Relaxed structures from a DFT study of an O vacancy near the interface of SiO2 on GaN(1-100)

They can include metastable forms and reference structures, such as a clean host or a free molecule. Learned potentials proposed many of the starting structures, and made any amorphous part.

A periodic cell (Ga160H8N160O139Si70, charge +2), relaxed in HSE06:
537
Lattice="12.7344 10.3688 0 -12.7344 10.3688 0 -0.7418 0.9081 25.2844" pbc="T T T"
N -1.833 4.746 0.445
N -1.863 15.027 0.464
N 4.554 4.843 0.607
Ga 1.412 8.07 0.611
N -1.877 9.919 0.632
N 1.493 10.051 0.594
N -11.514 10.178 0.57
Ga -1.826 13.09 0.614
N 4.568 15.218 0.624
Ga 1.327 18.51 0.565
N -5.019 4.639 0.704
N 1.377 4.837 0.726
Ga -4.994 7.965 0.725
Ga -1.788 7.969 0.658
Ga 7.74 8.02 0.67
Ga -8.207 8.094 0.693
N 10.825 9.805 0.736
N -8.138 10.088 0.655
Ga 1.407 13.167 0.674
Ga -8.271 13.268 0.719
N -5.054 14.908 0.69
N 1.387 15.124 0.65
Ga -1.817 18.207 0.731
Ga 1.358 2.916 0.791
Ga 4.568 8.075 0.788
N 4.66 10.025 0.79
Ga 4.592 13.261 0.791
Ga -1.797 2.883 0.865
N -5.051 9.921 0.936
N 7.729 10.008 0.86
Ga -5.14 12.997 0.893
Ga 7.726 13.101 0.941
Ga -0.243 5.507 1.533
Ga -0.183 10.617 1.505
Ga -9.836 10.714 1.534
Ga -0.249 15.784 1.481
Ga -6.592 5.433 1.648
Ga -3.416 5.39 1.57
Ga 6.151 5.418 1.643
Ga 2.976 5.524 1.615
N -3.385 7.323 1.621
N -6.61 7.386 1.636
N -0.183 7.435 1.607
N -3.437 12.489 1.611
N -0.223 12.559 1.578
Ga -3.427 15.684 1.555
Ga 2.95 15.899 1.557
N -3.432 17.636 1.639
N -0.167 17.743 1.612
N 2.894 17.872 1.6
N -0.249 2.217 1.681
N 6.172 7.366 1.662
N 2.942 7.454 1.669
Ga -3.39 10.553 1.714
Ga 9.332 10.558 1.74
Ga 12.418 10.607 1.664
Ga 3.018 10.662 1.677
N 9.414 12.521 1.717
N -9.808 12.646 1.683
N 2.989 12.611 1.667
Ga 6.168 10.646 1.812
N -6.753 12.565 1.797
N 6.126 12.587 1.821
Ga -6.634 10.616 1.852
N -3.39 4.779 3.421
N -0.24 4.817 3.381
N 2.964 4.827 3.438
N -9.799 10.023 3.384
N -0.206 9.992 3.375
Ga -0.228 13.199 3.418
N -3.408 15.117 3.412
N -0.236 15.159 3.35
N 2.96 15.207 3.395
Ga -0.232 2.863 3.523
Ga 2.953 2.871 3.517
Ga -6.602 7.992 3.502
Ga -3.392 7.982 3.478
Ga -0.202 8.037 3.451
Ga 2.948 8.047 3.505
Ga 6.157 8 3.513
Ga 9.332 7.959 3.479
Ga -9.809 8.059 3.451
N -3.395 9.937 3.513
N 9.338 9.927 3.536
N 2.973 10 3.483
Ga -3.412 13.17 3.468
Ga 2.962 13.244 3.485
N -6.6 15.171 3.476
N 6.143 15.185 3.482
Ga -0.21 18.364 3.455
N -0.24 20.333 3.464
Ga -3.378 2.829 3.558
N -6.622 9.942 3.595
N 6.151 9.954 3.581
Ga -6.64 13.227 3.585
Ga 6.14 13.232 3.601
Ga -1.805 15.774 4.343
Ga 1.351 15.808 4.333
N -1.797 2.186 4.442
N 1.355 2.218 4.402
Ga -4.982 5.427 4.395
Ga -1.802 5.44 4.376
Ga 1.357 5.454 4.365
Ga 4.54 5.454 4.409
N -8.22 7.403 4.388
N -4.99 7.373 4.396
N -1.787 7.385 4.387
N 1.36 7.4 4.412
N 4.542 7.397 4.416
N 7.748 7.359 4.42
Ga -11.375 10.628 4.375
Ga -8.243 10.623 4.427
Ga -4.989 10.595 4.441
Ga -1.778 10.6 4.377
Ga 1.362 10.635 4.369
Ga 4.543 10.628 4.448
Ga 10.928 10.592 4.438
N -5.004 12.551 4.398
N -1.811 12.554 4.361
N 1.356 12.59 4.366
N 4.531 12.585 4.44
N 7.762 12.559 4.442
Ga -4.983 15.783 4.388
Ga 4.526 15.824 4.388
N -1.795 17.727 4.387
N 1.366 17.763 4.4
Ga 7.753 10.595 4.462
N -8.225 12.575 4.455
Ga 1.361 2.844 6.249
N -4.98 4.79 6.225
N -1.806 4.793 6.21
N 1.359 4.8 6.201
N 4.551 4.799 6.234
Ga -8.204 8.022 6.248
Ga -1.787 8.018 6.242
N -11.365 9.979 6.204
N -8.211 9.973 6.239
N -1.791 9.971 6.21
N 1.366 9.984 6.202
Ga -4.986 13.197 6.247
Ga -1.813 13.198 6.212
Ga 1.358 13.212 6.212
N -4.985 15.149 6.219
N -1.808 15.152 6.187
N 1.361 15.168 6.177
N 4.55 15.173 6.218
Ga -1.79 18.37 6.242
Ga 1.37 18.39 6.246
Ga -1.81 2.838 6.274
Ga -4.99 8.012 6.25
Ga 1.37 8.03 6.258
Ga 4.544 8.025 6.267
Ga 7.748 8.007 6.264
N -4.99 9.964 6.253
N 4.543 9.976 6.259
N 7.749 9.962 6.276
N 10.934 9.957 6.251
Ga -8.194 13.215 6.278
Ga 4.544 13.218 6.266
Ga 7.755 13.204 6.279
Ga 2.949 5.44 7.148
N -6.6 7.382 7.145
N -3.382 7.378 7.144
Ga -6.603 10.607 7.144
Ga -3.384 10.606 7.146
N -6.582 12.564 7.148
N -0.229 12.566 7.127
N 2.945 12.571 7.135
Ga -3.388 15.784 7.148
Ga -0.222 15.794 7.136
Ga 2.945 15.805 7.133
Ga 6.152 15.8 7.146
N -0.222 2.194 7.162
Ga -3.39 5.426 7.164
Ga -0.222 5.435 7.161
N -0.205 7.386 7.196
N 2.951 7.391 7.196
N 6.14 7.378 7.164
Ga -9.792 10.612 7.166
Ga -0.211 10.611 7.15
Ga 2.946 10.616 7.159
Ga 6.141 10.61 7.165
Ga 9.347 10.603 7.177
N -9.788 12.568 7.155
N -3.395 12.561 7.153
N 6.151 12.569 7.155
N 9.34 12.562 7.191
Ga -6.576 15.796 7.153
N -3.38 17.737 7.153
N -0.202 17.748 7.189
N 2.948 17.757 7.189
Ga -0.209 20.973 7.164
Ga -0.228 2.836 8.995
N -3.387 4.785 8.997
N -0.226 4.794 8.994
N 2.951 4.796 8.972
Ga -6.599 8.015 8.995
Ga -3.371 8.016 8.984
Ga 6.138 8.014 9.009
N -9.782 9.97 8.985
N -6.598 9.966 8.962
N -3.388 9.972 8.971
N -0.208 9.967 8.977
N 2.953 9.972 8.982
N 6.14 9.965 8.979
N 9.346 9.968 8.997
Ga -9.776 13.207 8.981
Ga -6.573 13.207 8.986
Ga -3.399 13.2 9.006
Ga -0.23 13.204 8.965
Ga 2.957 13.206 8.964
Ga 6.159 13.21 8.992
Ga 9.335 13.203 9.035
N -3.386 15.15 8.984
N -6.568 15.16 8.985
N -0.222 15.161 8.972
N 2.952 15.164 8.958
N 6.166 15.164 8.979
Ga -3.368 18.38 8.991
N -0.206 20.333 8.987
Ga -0.184 8.019 9.058
Ga 2.954 8.027 9.06
Ga -0.183 18.383 9.053
Ga 2.952 18.393 9.053
N -4.978 7.359 9.848
N 1.363 12.547 9.845
N -1.805 2.199 9.944
N 1.365 2.178 9.865
Ga -4.973 5.406 9.936
Ga 4.557 5.439 9.878
Ga 1.367 5.456 9.914
N -1.788 7.367 9.942
N 7.76 7.355 9.855
Ga -11.358 10.58 9.938
Ga -8.187 10.593 9.902
Ga -5.004 10.621 9.861
Ga -1.794 10.607 9.898
Ga 1.375 10.581 9.931
Ga 4.546 10.593 9.908
Ga 7.73 10.622 9.879
Ga 10.944 10.606 9.913
N -8.169 12.554 9.864
N -4.998 12.577 9.937
N -1.806 12.567 9.919
N 4.562 12.554 9.86
Ga -4.968 15.771 9.933
Ga -1.805 15.779 9.938
Ga 1.367 15.822 9.899
Ga 4.554 15.807 9.87
N -1.782 17.734 9.943
Ga -1.811 5.412 9.958
N -8.188 7.389 9.966
N 4.546 7.389 9.976
N 7.732 12.579 9.95
N 1.396 7.401 10.073
N 1.396 17.767 10.068
Ga 1.374 2.87 11.646
Ga -4.965 8.03 11.638
Ga 7.773 8.031 11.642
Ga 1.378 13.236 11.628
N 1.36 4.833 11.719
N 4.563 4.8 11.676
N -8.203 9.957 11.716
N -5.016 9.975 11.656
N -1.789 9.95 11.709
N 4.532 9.956 11.723
N 7.719 9.975 11.67
N 10.95 9.952 11.723
Ga -8.178 13.212 11.669
Ga 4.557 13.21 11.665
N 1.363 15.199 11.703
N 4.563 15.167 11.668
Ga -1.794 2.846 11.787
N -4.95 4.774 11.792
N -1.832 4.795 11.808
Ga -8.159 8.023 11.833
Ga -1.78 8.002 11.77
Ga 4.576 8.022 11.847
N -11.351 9.931 11.755
N 1.383 9.931 11.751
Ga -5.02 13.198 11.807
Ga -1.791 13.215 11.762
Ga 7.712 13.2 11.816
N -4.943 15.141 11.79
N -1.821 15.162 11.784
Ga -1.773 18.372 11.772
Ga 1.41 8.013 12.017
Ga 1.41 18.38 12.011
N -9.785 12.594 12.516
N 2.953 12.588 12.507
N -0.165 2.146 12.624
N -6.487 7.33 12.598
N 6.252 7.327 12.601
N -3.418 7.416 12.641
Ga -3.411 10.578 12.578
Ga 9.324 10.577 12.589
N -3.393 12.511 12.623
N -0.164 12.513 12.597
N 9.336 12.511 12.639
Ga 6.144 15.743 12.649
Ga 2.984 15.774 12.643
N -3.411 17.789 12.638
Ga 2.987 5.412 12.654
Ga -6.6 10.542 12.656
Ga -0.206 10.545 12.681
Ga 6.133 10.54 12.666
Ga -9.773 10.613 12.712
Ga 2.96 10.61 12.713
N -6.637 12.503 12.722
N 6.096 12.504 12.726
Ga -6.584 15.74 12.65
Ga -0.212 15.736 12.74
Ga -0.201 20.913 12.695
Ga -3.399 5.435 12.819
Ga -0.214 5.368 12.753
Ga -3.381 15.809 12.795
N -0.245 7.323 12.901
N -0.24 17.69 12.907
N 3.104 7.37 13.103
N 3.1 17.737 13.08
H -3.361 12.782 13.605
H 9.357 12.781 13.622
O 2.898 14.806 14.139
O 2.892 4.445 14.15
Si -6.364 7.964 14.244
Si 6.378 7.956 14.247
Si -3.521 8.178 14.246
O -6.642 9.533 14.174
O 6.097 9.525 14.182
O -3.575 9.77 14.172
O 9.155 9.768 14.181
H -9.847 10.274 14.192
H 2.888 10.262 14.194
Si 0.05 13.128 14.227
Si -9.835 13.23 14.159
Si 2.903 13.222 14.151
O -0.164 14.707 14.235
O -6.739 14.765 14.173
O 5.994 14.773 14.176
Si -3.516 18.545 14.246
Si 0.047 2.764 14.254
O -0.189 4.341 14.253
O -0.239 9.615 14.254
Si -6.976 13.198 14.331
Si 5.764 13.204 14.332
O -0.222 19.98 14.266
Si -0.591 8.079 14.506
Si -0.585 18.446 14.518
O -3.311 5.016 14.598
O -3.186 15.42 14.565
O 1.517 2.308 14.789
O -8.461 12.713 14.809
O 1.516 12.659 14.763
O 4.28 12.712 14.809
O -7.533 7.081 14.927
O 5.217 7.064 14.932
Si 3.644 7.479 14.886
O -4.909 7.601 14.879
O 7.834 7.589 14.877
O -2.134 7.749 14.927
Si 3.627 17.856 14.856
O -2.129 18.127 14.932
O -1.067 12.305 15.049
O -1.045 1.927 15.09
O -6.091 12.522 15.467
O 6.678 12.544 15.457
O -9.062 8.909 15.673
O 3.718 8.903 15.703
O 2.856 6.444 15.836
O 0.163 7.398 15.752
O 2.826 16.82 15.791
O 0.152 17.772 15.777
Si -3.318 15.09 16.13
Si -3.385 4.704 16.172
O -4.784 14.509 16.413
Si -1.371 2.289 16.623
O -2.362 3.529 16.594
O -4.84 4.149 16.58
Si -1.327 12.678 16.593
O -2.291 13.94 16.608
Si -5.443 13.118 16.813
Si 7.225 13.098 16.867
O -3.09 5.87 17.25
O -4.488 11.888 17.168
O -3.117 16.241 17.243
Si -8.827 9.122 17.277
Si 3.935 9.132 17.31
O 8.169 11.871 17.264
O 0.082 13.066 17.266
O -0.012 2.69 17.381
Si 0.119 7.59 17.37
O -1.945 11.423 17.392
O 10.726 11.387 17.377
Si 2.788 16.749 17.416
Si 0.105 17.918 17.399
Si 2.794 6.393 17.464
O 0.447 9.156 17.589
O -9.917 10.242 17.703
O 2.848 10.273 17.687
O 0.434 19.473 17.681
O 1.255 6.575 17.92
O -9.094 7.658 17.94
O -7.414 9.581 17.948
O 1.255 16.899 17.91
O 3.654 7.671 17.969
O 5.322 9.585 18.045
O 3.425 15.407 18.042
O 3.399 5.057 18.135
O 6.197 13.359 18.074
O -6.362 13.481 18.081
O -1.228 7.301 18.19
Si -3.352 11.463 18.184
Si 9.357 11.468 18.226
O -1.242 17.621 18.217
Si 1.483 9.971 18.502
Si -2.586 6.547 18.615
Si -11.248 9.921 18.566
Si -2.625 16.897 18.622
O -3.656 10.025 18.769
Si 0.48 12.855 18.813
Si 0.448 2.437 18.904
O 9.085 10.048 18.864
O -3.764 7.515 19.133
O -11.897 11.265 19.139
O 0.852 11.316 19.083
O 1.695 13.8 19.149
O -3.819 17.876 19.096
O 1.68 3.386 19.171
Si 3.127 3.997 19.334
O -3.284 12.593 19.343
Si 3.1 14.49 19.342
O 9.487 12.62 19.358
O -8.521 13.181 19.377
Si -7.026 9.891 19.512
Si -6.932 12.963 19.486
Si 5.658 9.865 19.631
Si 5.752 12.979 19.571
O 4.191 13.349 19.623
O 1.878 8.985 19.699
O -6.553 11.42 19.674
O -0.744 13.303 19.748
Si -4.142 8.914 19.809
Si 8.594 8.886 19.84
O 6.015 11.422 19.847
O 1.939 19.327 19.77
O -0.721 2.834 19.933
O -2.269 5.619 19.939
O -5.754 9.003 20.01
O -2.331 15.979 19.953
O 6.992 9.037 20.104
Si -2.089 12.755 20.419
Si -2.145 2.404 20.524
O -8.332 9.735 20.467
O 4.347 9.571 20.561
O 2.986 15.395 20.668
O 3.166 4.676 20.792
O -6.321 13.726 20.795
O 6.538 13.786 20.751
O 3.403 7.236 20.936
Si 2.959 8.767 20.855
Si -9.681 8.966 20.923
O -1.776 11.28 20.967
O -4.548 5.418 21.175
O -3.289 9.116 21.192
O 10.726 11.345 21.237
O -4.557 15.649 21.239
O 5.477 16.146 21.162
O -3.171 19.342 21.167
Si -2.957 5.134 21.325
Si -2.949 15.422 21.345
O 3.517 17.86 21.284
O -7.216 16.118 21.356
O -2.659 3.553 21.533
Si 3.905 5.864 21.545
O -2.596 13.848 21.488
Si 6.728 15.185 21.526
Si 3.91 16.35 21.542
Si -6.011 15.071 21.616
O -0.452 19.578 21.681
O -0.669 8.978 21.814
Si -2.001 9.915 21.783
Si -1.951 20.206 21.791
O 2.083 9.123 22.161
O -10.485 9.599 22.177
O -2.383 5.797 22.731
O -2.373 16.088 22.744
Si 0.607 9.275 22.804
Si 0.736 19.959 22.759
O 3.46 5.785 23.115
O 0.341 10.861 23.139
O -12.256 11.176 23.101
O 3.58 16.062 23.118
O 6.715 15.114 23.158
O -2.268 10.429 23.295
O -5.953 14.901 23.268
O 10.578 10.011 23.391
O -7.331 10.795 23.768
O 8.425 11.239 23.85
O -4.51 11.348 23.844
O 2.686 11.303 23.822
O 5.54 11.153 23.864
O -4.454 6.671 23.995
O -4.453 16.947 23.98
Si -2.849 6.505 24.11
O 5.644 6.761 24.096
Si -2.847 16.762 24.143
O 0.628 19.058 24.082
O -7.083 6.884 24.168
O 0.575 8.423 24.174
O -1.657 1.997 24.32
Si -5.825 5.897 24.256
Si 4.043 6.628 24.347
Si 9.971 11.135 24.325
Si -2.925 11.472 24.286
Si 1.144 11.669 24.25
Si -5.82 16.18 24.261
Si 0.028 1.663 24.355
O 0.649 3.119 24.417
O -2.264 7.945 24.396
H 7.085 8.759 24.432
H -5.627 8.944 24.446
O -2.542 13.017 24.354
O -9.108 13.218 24.378
O 0.82 13.227 24.359
Si 4.054 16.973 24.352
O -9.296 8.063 24.464
O 3.532 8.119 24.503
Si -5.917 11.231 24.535
Si 6.978 11.612 24.524
Si 4.102 11.697 24.471
O 4.155 13.288 24.543
O -2.217 18.168 24.483
Si -8.22 11.933 24.575
O 7.087 13.183 24.648
O -6.611 12.745 24.763
H 0.655 6.042 25.033
H 0.658 16.35 24.964
